ZnAt2 (P42/nmc)

The starting structure is a guess, made by putting other elements into another crystal's structure, with its cell estimated from like compounds, by learned potentials and a fit to DFT's volumes.

We optimised the atoms and lattice with plane-wave HSE06+D3 in VASP, keeping the symmetry. For comparison we relaxed it with r2SCAN+D3(BJ) (our DFT code) and r2SCAN+D4+SOC (our DFT code).

Computing times, on virtual CPUs of a shared AMD EPYC server
Method | k-points | One run
HSE06+D3 (VASP) | 5×5×2 | not given
r2SCAN+D3(BJ) (our DFT code) | 6×6×2 | 47 s on 1 CPU
r2SCAN+D4+SOC (our DFT code) | 6×6×2 | 99 s on 2 CPUs
HLE17 (VASP) | 6×6×2 | not given
RS-DDH (VASP) | 3×3×1 | not given
One run is the wall time to compute the 6-atom cell from scratch, at fixed geometry with those k-points, plus any analysis of its bands, orbitals and charges, which differs between methods. One run of RS-DDH (VASP) leaves out the run for its permittivity. Semilocal runs correct the energies, forces and stresses of HSE06+D3 (VASP) for a coarse k-mesh, and a single run's time leaves them out.

Spin-orbit coupling splits the 6p bands of At by 2 eV or more, so the gaps, masses and densities of states of a method without it are rough. HSE06+D3 (VASP): In tests on layered crystals, this functional mostly had a layer's own lattice within 1%, but put the layers 2 to 3% too far apart. The HSE06+D3 k-mesh is coarse, which can put its gap about 0.05 eV off.

The crystal is tetragonal (P42/nmc). Its primitive cell in POSCAR format:
ZnAt2
1.0
4.2868 0 0
0 4.2868 0
0 0 13.2403
Zn At
2 4
Direct
0 0 0.5
0.5 0.5 0
0.5 0 0.8728
0 0.5 0.6272
0.5 0 0.3728
0 0.5 0.1272

Zn has 4 At at 2.73 Å.

Band gap (eV): HSE06+D3 gives 2.25, r2SCAN+D3(BJ) gives 1.75, r2SCAN+D4+SOC gives 0.89
Formation energy (eV/atom): r2SCAN+D3(BJ) gives −0.730, r2SCAN+D4+SOC gives −0.362
Volume per atom (Å³): HSE06+D3 gives 40.55, r2SCAN+D3(BJ) gives 39.23, r2SCAN+D4+SOC gives 40.19
Harmonic-mean electron mass (m_e): r2SCAN+D3(BJ) gives 0.158, r2SCAN+D4+SOC gives 0.122
Harmonic-mean hole mass (m_e): r2SCAN+D4+SOC gives 0.22

In HSE06+D3 the valence edge is mainly At p; the conduction edge is mainly Zn s, At s and At p. All-electron PBEsol in the program FLEUR disagrees on the harmonic-mean hole mass, giving 0.86 m_e.

At 0 K, HSE06+D3 finds no imaginary vibration at the zone centre.